Relaxed structures from a DFT study of Al(CH3)3I adsorbed on Al/Sc-terminated Al3Sc(111)

They can include metastable forms and reference structures, such as a clean host or a free molecule. Learned potentials proposed many of the starting structures, and made any amorphous part.

A slab (Al49C3H9ISc16), relaxed in rev-vdW-DF2 with the first 32 atoms held:
78
Lattice="11.5808 0 0 -5.7904 10.0292 0 0 0 27.5" pbc="T T F"
Sc 0 0 6
Al 2.895 0 6
Sc 5.79 0 6
Al 8.686 0 6
Al -1.448 2.507 6
Al 1.448 2.507 6
Al 4.343 2.507 6
Al 7.238 2.507 6
Sc -2.895 5.015 6
Al 0 5.015 6
Sc 2.895 5.015 6
Al 5.79 5.015 6
Al -4.343 7.522 6
Al -1.448 7.522 6
Al 1.448 7.522 6
Al 4.343 7.522 6
Al 1.448 0.836 8.364
Al 4.343 0.836 8.364
Al 7.238 0.836 8.364
Al 10.133 0.836 8.364
Sc 0 3.343 8.364
Al 2.895 3.343 8.364
Sc 5.79 3.343 8.364
Al 8.686 3.343 8.364
Al -1.448 5.85 8.364
Al 1.448 5.85 8.364
Al 4.343 5.85 8.364
Al 7.238 5.85 8.364
Sc -2.895 8.358 8.364
Al 0 8.358 8.364
Sc 2.895 8.358 8.364
Al 5.79 8.358 8.364
Sc 2.895 1.663 10.701
Sc 8.684 1.679 10.723
Al -1.451 4.163 10.729
Sc 5.8 6.69 10.704
Al 1.441 9.216 10.745
Al 0 1.709 10.77
Al 5.783 1.699 10.797
Al 1.436 4.157 10.78
Al 4.35 4.174 10.791
Al 7.191 4.16 10.767
Al -2.891 6.723 10.766
Sc 0.012 6.672 10.752
Al 2.91 6.704 10.772
Al -4.309 9.173 10.764
Al -1.461 9.18 10.792
Al 4.31 9.175 10.773
Sc 8.66 5.007 13.041
Sc 0.006 0 13.05
Al 1.493 7.62 13.079
Sc 5.788 0.008 13.209
Al 1.435 2.481 13.208
Al 4.344 2.543 13.227
Al 7.213 2.54 13.238
Al -0.101 4.944 13.175
Sc 2.868 5.037 13.163
Al 5.774 5.002 13.243
Al -1.484 7.494 13.199
Al 4.365 7.549 13.219
Al -2.927 9.994 13.199
Al 2.924 10.009 13.195
Al -1.437 2.525 13.259
Al -4.324 7.542 13.251
H -0.833 9.491 15.341
H 1.015 9.662 15.319
I 1.469 5.77 15.676
C 0.09 9.668 15.934
H 5.802 0.628 16.413
H -1.954 6.939 16.678
Al 0.237 8.178 17.265
C -1.425 7.189 17.613
H 2.698 8.544 17.978
H -1.262 6.251 18.166
H -2.118 7.804 18.214
C 1.765 8.271 18.496
H 1.943 7.326 19.031
H 1.587 9.047 19.262

A slab (Al49C3H9ISc16), relaxed in rev-vdW-DF2 with the first 32 atoms held:
78
Lattice="11.5808 0 0 -5.7904 10.0292 0 0 0 27.5" pbc="T T F"
Sc 0 0 6
Al 2.895 0 6
Sc 5.79 0 6
Al 8.686 0 6
Al -1.448 2.507 6
Al 1.448 2.507 6
Al 4.343 2.507 6
Al 7.238 2.507 6
Sc -2.895 5.015 6
Al 0 5.015 6
Sc 2.895 5.015 6
Al 5.79 5.015 6
Al -4.343 7.522 6
Al -1.448 7.522 6
Al 1.448 7.522 6
Al 4.343 7.522 6
Al 1.448 0.836 8.364
Al 4.343 0.836 8.364
Al 7.238 0.836 8.364
Al 10.133 0.836 8.364
Sc 0 3.343 8.364
Al 2.895 3.343 8.364
Sc 5.79 3.343 8.364
Al 8.686 3.343 8.364
Al -1.448 5.85 8.364
Al 1.448 5.85 8.364
Al 4.343 5.85 8.364
Al 7.238 5.85 8.364
Sc -2.895 8.358 8.364
Al 0 8.358 8.364
Sc 2.895 8.358 8.364
Al 5.79 8.358 8.364
Sc 8.69 1.677 10.706
Al 4.357 4.186 10.732
Sc 0.003 6.674 10.7
Sc 5.785 6.687 10.72
Al -4.368 9.188 10.742
Al 0.002 1.691 10.791
Sc 2.91 1.663 10.756
Al 5.803 1.689 10.777
Al -1.414 4.157 10.766
Al 1.417 4.155 10.766
Al 7.202 4.159 10.773
Al -2.894 6.718 10.768
Al 2.888 6.734 10.765
Al -1.457 9.168 10.779
Al 1.455 9.189 10.793
Al 4.313 9.187 10.794
Sc 2.89 5.039 13.041
Sc 8.688 5.006 13.053
Al -2.96 9.939 13.094
Sc 5.757 0.011 13.171
Al -1.434 2.544 13.222
Al 7.246 2.529 13.224
Al 1.449 2.553 13.198
Al 4.365 2.631 13.155
Al -0.01 4.987 13.249
Al -4.302 7.513 13.183
Al -1.454 7.48 13.204
Al 1.45 7.542 13.24
Al 4.297 7.524 13.222
Al 2.868 10.011 13.233
Sc 5.782 10.027 13.204
Al 5.784 5.006 13.264
H 0.692 0.823 15.324
H 5.977 9.071 15.353
I 4.337 0.716 15.687
C -5.403 9.986 15.951
H -3.086 7.315 16.19
H 11.039 0.24 16.471
C -3.259 7.702 17.209
Al -3.886 9.568 17.197
H -4.019 7.047 17.671
H -2.325 7.572 17.777
H 2.042 1.828 18.409
C 2.146 0.773 18.708
H 3.124 0.658 19.198
H 1.376 0.582 19.476

A slab (Al49C3H9ISc16), relaxed in rev-vdW-DF2 with the first 32 atoms held:
78
Lattice="11.5808 0 0 -5.7904 10.0292 0 0 0 27.5" pbc="T T F"
Sc 0 0 6
Al 2.895 0 6
Sc 5.79 0 6
Al 8.686 0 6
Al -1.448 2.507 6
Al 1.448 2.507 6
Al 4.343 2.507 6
Al 7.238 2.507 6
Sc -2.895 5.015 6
Al 0 5.015 6
Sc 2.895 5.015 6
Al 5.79 5.015 6
Al -4.343 7.522 6
Al -1.448 7.522 6
Al 1.448 7.522 6
Al 4.343 7.522 6
Al 1.448 0.836 8.364
Al 4.343 0.836 8.364
Al 7.238 0.836 8.364
Al 10.133 0.836 8.364
Sc 0 3.343 8.364
Al 2.895 3.343 8.364
Sc 5.79 3.343 8.364
Al 8.686 3.343 8.364
Al -1.448 5.85 8.364
Al 1.448 5.85 8.364
Al 4.343 5.85 8.364
Al 7.238 5.85 8.364
Sc -2.895 8.358 8.364
Al 0 8.358 8.364
Sc 2.895 8.358 8.364
Al 5.79 8.358 8.364
Sc 8.668 1.672 10.704
Al 1.443 4.196 10.745
Sc -0.002 6.692 10.72
Sc 5.787 6.679 10.71
Al -1.455 9.176 10.732
Al -0.022 1.694 10.781
Sc 2.874 1.66 10.756
Al 5.78 1.707 10.764
Al -1.428 4.164 10.765
Al 4.346 4.169 10.784
Al 7.196 4.158 10.771
Al -2.899 6.73 10.776
Al 2.9 6.713 10.791
Al -4.341 9.175 10.774
Al 1.483 9.176 10.759
Al 4.327 9.186 10.799
Sc 0.022 10.022 13.042
Al 1.399 2.607 13.099
Sc 8.676 5.015 13.055
Sc 0.025 0.021 13.17
Al 4.379 2.489 13.185
Al 10.108 2.537 13.193
Al -0.042 4.981 13.185
Sc 2.893 5.019 13.198
Al 5.799 4.981 13.223
Al -4.321 7.518 13.207
Al 4.34 7.543 13.244
Al 1.478 7.568 13.208
Al -2.806 9.941 13.155
Al 2.9 10.015 13.24
Al 7.217 2.519 13.261
Al -1.447 7.52 13.276
H 3.281 4.01 15.318
H 1.977 5.322 15.356
I 1.37 0.864 15.68
C 2.676 4.696 15.951
H -0.785 3.989 16.207
H 3.379 5.364 16.472
Al 1.575 3.571 17.195
C -0.357 3.941 17.223
H -0.551 4.921 17.695
H -0.926 3.188 17.789
H 3.512 2.316 18.375
C 2.546 2.74 18.688
H 1.971 1.94 19.178
H 2.765 3.498 19.461

A slab (Al49C3H9ISc16), relaxed in rev-vdW-DF2 with the first 32 atoms held:
78
Lattice="11.5808 0 0 -5.7904 10.0292 0 0 0 27.5" pbc="T T F"
Sc 0 0 6
Al 2.895 0 6
Sc 5.79 0 6
Al 8.686 0 6
Al -1.448 2.507 6
Al 1.448 2.507 6
Al 4.343 2.507 6
Al 7.238 2.507 6
Sc -2.895 5.015 6
Al 0 5.015 6
Sc 2.895 5.015 6
Al 5.79 5.015 6
Al -4.343 7.522 6
Al -1.448 7.522 6
Al 1.448 7.522 6
Al 4.343 7.522 6
Al 1.448 0.836 8.364
Al 4.343 0.836 8.364
Al 7.238 0.836 8.364
Al 10.133 0.836 8.364
Sc 0 3.343 8.364
Al 2.895 3.343 8.364
Sc 5.79 3.343 8.364
Al 8.686 3.343 8.364
Al -1.448 5.85 8.364
Al 1.448 5.85 8.364
Al 4.343 5.85 8.364
Al 7.238 5.85 8.364
Sc -2.895 8.358 8.364
Al 0 8.358 8.364
Sc 2.895 8.358 8.364
Al 5.79 8.358 8.364
Sc 2.899 1.688 10.706
Sc 8.678 1.678 10.707
Al -2.879 6.678 10.742
Sc -0.001 6.687 10.716
Al 2.881 6.707 10.737
Al -0.004 1.691 10.799
Al 5.791 1.719 10.77
Al -1.435 4.166 10.788
Al 1.405 4.157 10.764
Al 4.37 4.173 10.76
Al 7.222 4.176 10.788
Sc 5.789 6.71 10.758
Al -4.323 9.207 10.773
Al -1.482 9.182 10.77
Al 1.476 9.178 10.769
Al 4.316 9.199 10.78
Sc 2.875 5.001 13.04
Sc 5.796 0.009 13.053
Al -4.227 7.53 13.089
Al 2.927 0.005 13.189
Al -1.429 2.508 13.232
Al 7.21 2.505 13.233
Sc -2.893 5.016 13.206
Al 0.01 4.972 13.208
Al 5.744 4.988 13.185
Al 4.225 7.479 13.166
Al -1.447 7.565 13.195
Al 2.867 10.017 13.208
Sc 5.796 10.001 13.172
Al 1.434 2.51 13.251
Al 4.367 2.527 13.254
Al 1.45 7.535 13.264
H 7.611 5.248 15.303
H -2.162 5.64 15.369
I 5.886 8.428 15.687
C -3.074 5.382 15.949
H -1.902 8.723 16.178
H 8.68 4.426 16.467
Al -3.456 6.911 17.193
C -2.151 8.383 17.198
H -1.204 8.053 17.662
H -2.503 9.26 17.763
H 6.075 5.894 18.413
C 6.939 6.51 18.708
H 6.552 7.417 19.198
H 7.49 5.94 19.476

A slab (Al49C3H9ISc16), relaxed in rev-vdW-DF2 with the first 32 atoms held:
78
Lattice="11.5808 0 0 -5.7904 10.0292 0 0 0 27.5" pbc="T T F"
Sc 0 0 6
Al 2.895 0 6
Sc 5.79 0 6
Al 8.686 0 6
Al -1.448 2.507 6
Al 1.448 2.507 6
Al 4.343 2.507 6
Al 7.238 2.507 6
Sc -2.895 5.015 6
Al 0 5.015 6
Sc 2.895 5.015 6
Al 5.79 5.015 6
Al -4.343 7.522 6
Al -1.448 7.522 6
Al 1.448 7.522 6
Al 4.343 7.522 6
Al 1.448 0.836 8.364
Al 4.343 0.836 8.364
Al 7.238 0.836 8.364
Al 10.133 0.836 8.364
Sc 0 3.343 8.364
Al 2.895 3.343 8.364
Sc 5.79 3.343 8.364
Al 8.686 3.343 8.364
Al -1.448 5.85 8.364
Al 1.448 5.85 8.364
Al 4.343 5.85 8.364
Al 7.238 5.85 8.364
Sc -2.895 8.358 8.364
Al 0 8.358 8.364
Sc 2.895 8.358 8.364
Al 5.79 8.358 8.364
Sc 2.89 1.672 10.72
Sc 8.688 1.658 10.7
Al 4.317 4.173 10.741
Sc 0.004 6.691 10.707
Al -4.329 9.2 10.733
Al -0.007 1.718 10.765
Al 5.791 1.702 10.768
Al -1.441 4.174 10.794
Al 1.416 4.172 10.794
Al 7.227 4.153 10.78
Al -2.882 6.702 10.775
Al 2.897 6.705 10.791
Sc 5.804 6.677 10.756
Al -1.484 9.173 10.774
Al 1.481 9.171 10.766
Al 4.312 9.169 10.766
Sc -0.006 0.022 13.041
Al 5.724 4.926 13.097
Sc 0.002 10.02 13.053
Al -1.446 2.526 13.24
Al 1.4 2.508 13.22
Al 4.384 2.5 13.18
Al 7.232 2.463 13.2
Al -0.029 4.996 13.233
Sc 2.885 5.011 13.203
Sc 8.651 5.024 13.172
Al -1.442 7.543 13.226
Al -4.319 7.645 13.151
Al 1.46 7.558 13.223
Al 4.344 7.565 13.2
Al 2.886 10 13.248
Al -2.902 10.021 13.264
H 3.606 5.812 15.321
H 3.045 4.048 15.354
I 7.209 5.696 15.689
C 3.276 4.957 15.951
H 5.559 2.255 16.141
H 2.358 5.27 16.472
C 5.391 2.625 17.167
Al 4.787 4.498 17.189
H 4.624 1.971 17.618
H 6.324 2.473 17.731
H 4.931 6.758 18.454
C 5.037 5.696 18.727
H 6.017 5.57 19.211
H 4.271 5.486 19.493

A slab (Al49C3H9ISc16), relaxed in rev-vdW-DF2 with the first 32 atoms held:
78
Lattice="11.5808 0 0 -5.7904 10.0292 0 0 0 27.5" pbc="T T F"
Sc 0 0 6
Al 2.895 0 6
Sc 5.79 0 6
Al 8.686 0 6
Al -1.448 2.507 6
Al 1.448 2.507 6
Al 4.343 2.507 6
Al 7.238 2.507 6
Sc -2.895 5.015 6
Al 0 5.015 6
Sc 2.895 5.015 6
Al 5.79 5.015 6
Al -4.343 7.522 6
Al -1.448 7.522 6
Al 1.448 7.522 6
Al 4.343 7.522 6
Al 1.448 0.836 8.364
Al 4.343 0.836 8.364
Al 7.238 0.836 8.364
Al 10.133 0.836 8.364
Sc 0 3.343 8.364
Al 2.895 3.343 8.364
Sc 5.79 3.343 8.364
Al 8.686 3.343 8.364
Al -1.448 5.85 8.364
Al 1.448 5.85 8.364
Al 4.343 5.85 8.364
Al 7.238 5.85 8.364
Sc -2.895 8.358 8.364
Al 0 8.358 8.364
Sc 2.895 8.358 8.364
Al 5.79 8.358 8.364
Sc 2.904 1.675 10.704
Al -1.454 4.201 10.745
Sc -0.002 6.694 10.724
Sc 5.79 6.678 10.701
Al 1.443 9.178 10.73
Al 0.015 1.689 10.772
Al 5.794 1.707 10.765
Sc 8.698 1.658 10.751
Al 1.414 4.161 10.774
Al 4.376 4.158 10.764
Al 7.224 4.165 10.791
Al -2.902 6.714 10.797
Al 2.895 6.723 10.77
Al -4.336 9.189 10.791
Al -1.495 9.175 10.767
Al 4.331 9.171 10.781
Sc -0.026 10.022 13.042
Al -1.404 2.606 13.079
Sc 2.901 5.014 13.05
Sc 11.553 0.022 13.164
Al 1.47 2.535 13.218
Al 7.202 2.481 13.199
Sc -2.899 5.023 13.206
Al 0.027 4.995 13.199
Al 5.759 4.979 13.199
Al 4.33 7.495 13.207
Al -4.341 7.558 13.226
Al -1.472 7.553 13.242
Al -2.912 10.017 13.243
Al 2.793 9.959 13.175
Al 4.361 2.527 13.251
Al 1.458 7.54 13.259
H -1.904 4.58 15.321
H 7.823 4.568 15.353
I 10.152 0.757 15.677
C 8.76 4.649 15.945
H 6.634 1.917 16.45
H -2.809 5.632 16.442
Al 8.785 3.12 17.239
C 7.096 2.131 17.428
H 7.215 1.174 17.959
H 6.365 2.731 17.998
H -0.4 3.434 18.17
C -1.377 3.154 18.596
H -1.254 2.188 19.11
H -1.614 3.904 19.37
